Relaxed point defects in AgBe2InTe4 (I-4)

Each is one defect in a periodic cell, named by the atoms that it adds and removes. Nearby atoms may have rearranged, and its site needn't be the most stable one. Unless it was free, the lattice is the bulk crystal's, which may come from another functional.

One interstitial H atom (Ag6Be12HIn6Te24, charge +1), loosely relaxed in r2SCAN:
49
Lattice="3.0547 -9.1641 -5.928 3.0547 9.1641 -5.928 9.1641 -3.0547 5.928" pbc="T T T"
In 6.14 -3.065 -8.862
Be 9.241 -0.057 -8.774
In 5.98 3.167 -8.734
Te 4.557 -4.845 -7.359
Te 7.658 -1.25 -7.333
Te 4.55 1.234 -7.328
Be 6.149 -6.061 -5.993
Ag 9.163 -3.063 -5.888
Ag 3.061 -3.045 -5.892
Be 6.12 0.002 -5.886
Be 12.206 -0.008 -5.871
Ag 3.049 3.064 -5.892
Ag 9.163 3.055 -5.872
Be 6.113 6.112 -5.865
H 3.937 -8.578 -5.071
Te 4.864 -1.549 -4.457
Te 4.866 4.552 -4.452
Te 7.348 -4.575 -4.435
Te 13.422 -4.608 -4.393
Te 10.962 -1.552 -4.443
Te 7.363 1.549 -4.445
Te 5.002 -7.477 -4.263
In 3.072 0.028 -2.974
In 9.194 -6.107 -2.937
Be 6.107 -3.04 -2.937
Be 12.193 -3.042 -2.926
In 9.164 0.006 -2.93
Be 6.122 3.057 -2.938
Be 12.193 3.065 -2.94
In 9.153 6.104 -2.93
Te 1.562 -1.822 -1.456
Te 10.693 -10.364 -1.436
Te 7.641 -7.895 -1.39
Te 4.618 -4.284 -1.389
Te 10.71 -4.3 -1.411
Te 7.616 -1.802 -1.422
Te 4.617 1.802 -1.431
Te 10.714 1.809 -1.418
Te 7.614 4.304 -1.411
Ag 11.889 5.821 -0.306
Be 9.155 -3.052 0.019
Ag 6.105 -0.009 0.033
Be 9.148 3.032 0.022
Te 10.393 -7.587 1.467
Te 7.908 -4.587 1.479
Te 4.305 -1.496 1.493
Te 10.405 -1.503 1.469
Te 7.906 1.492 1.468
Be 9.178 0.008 2.971

One interstitial H atom (Ag6Be12HIn6Te24, charge -1), relaxed in r2SCAN:
49
Lattice="3.0547 -9.1641 -5.928 3.0547 9.1641 -5.928 9.1641 -3.0547 5.928" pbc="T T T"
Ag 6.114 -0.007 -11.69
Be 9.054 -0.021 -8.862
In 6.138 2.934 -8.899
In 6.22 -3.254 -8.719
Te 4.341 -4.884 -7.375
H 7.299 -4.416 -7.392
Te 7.665 -1.275 -7.295
Te 4.545 1.197 -7.331
Be 6.598 -5.37 -6.638
Be 6.103 -0.035 -5.905
Be 12.218 -0.029 -5.898
Be 6.084 6.081 -5.942
Ag 9.197 -3.066 -5.808
Te 4.922 -7.654 -4.456
Te 4.832 -1.564 -4.451
Te 7.418 1.498 -4.496
Te 4.887 4.487 -4.535
Te 13.508 -4.66 -4.388
Te 7.337 -4.556 -4.404
Te 11.014 -1.581 -4.415
In 3.008 -0.009 -2.957
Be 6.16 2.989 -3.019
In 9.117 -6.145 -2.938
Be 6.078 -3.061 -2.932
Be 12.248 -3.138 -2.935
In 9.179 -0.045 -2.935
Be 12.201 3.03 -2.933
In 9.112 6.074 -2.93
Te 4.568 -4.331 -1.45
Te 4.627 1.791 -1.531
Te 10.678 -10.493 -1.407
Te 7.609 -7.973 -1.428
Te 10.657 -4.318 -1.431
Te 1.469 -1.799 -1.42
Te 7.569 -1.792 -1.408
Te 10.688 1.79 -1.414
Te 7.595 4.264 -1.416
Ag 6.123 -6.113 -0.028
Be 9.114 -3.071 0.012
Ag 12.186 -0.041 0.006
Be 9.159 3.049 0.049
Ag 12.133 -6.084 0.079
Ag 6.011 -0.015 0.056
Te 10.399 -7.666 1.516
Te 7.888 -4.623 1.476
Te 4.241 -1.545 1.49
Te 10.358 -1.521 1.462
Te 7.85 1.484 1.453
Be 9.053 -0.06 2.968

One interstitial H atom (Ag6Be12HIn6Te24, atomic moments summing to 0.7 μB), relaxed in r2SCAN:
49
Lattice="3.0547 -9.1641 -5.928 3.0547 9.1641 -5.928 9.1641 -3.0547 5.928" pbc="T T T"
Ag 6.082 -0.017 -11.723
In 6.127 2.958 -8.879
Be 9.136 -0.031 -8.832
In 6.237 -3.277 -8.73
Te 4.33 -4.894 -7.362
H 7.315 -4.392 -7.404
Te 7.65 -1.249 -7.318
Te 4.545 1.199 -7.337
Be 6.607 -5.352 -6.663
Be 6.105 -0.027 -5.884
Be 12.217 -0.035 -5.877
Be 6.094 6.084 -5.938
Ag 9.158 -3.077 -5.83
Te 4.821 -1.561 -4.459
Te 7.426 1.501 -4.497
Te 4.895 4.48 -4.548
Te 4.888 -7.702 -4.429
Te 13.516 -4.659 -4.37
Te 7.291 -4.588 -4.407
Te 10.987 -1.594 -4.424
In 3.007 -0.004 -2.959
Be 6.171 2.984 -3.023
In 9.146 -6.137 -2.946
Be 6.069 -3.058 -2.933
Be 12.243 -3.143 -2.922
In 9.174 -0.042 -2.925
Be 12.204 3.03 -2.923
In 9.119 6.066 -2.937
Te 4.626 1.804 -1.541
Te 10.666 -10.49 -1.405
Te 7.631 -7.947 -1.423
Te 4.576 -4.331 -1.445
Te 10.656 -4.312 -1.422
Te 1.477 -1.797 -1.416
Te 7.562 -1.799 -1.417
Te 10.687 1.795 -1.411
Te 7.591 4.269 -1.42
Ag 6.126 -6.112 -0.021
Be 9.108 -3.067 0.026
Ag 6.011 -0.006 0.036
Ag 12.181 -0.041 -0.003
Ag 12.124 -6.09 0.08
Be 9.167 3.049 0.061
Te 7.853 1.484 1.444
Te 10.397 -7.665 1.524
Te 7.89 -4.626 1.481
Te 4.263 -1.54 1.481
Te 10.361 -1.517 1.46
Be 9.057 -0.073 2.968
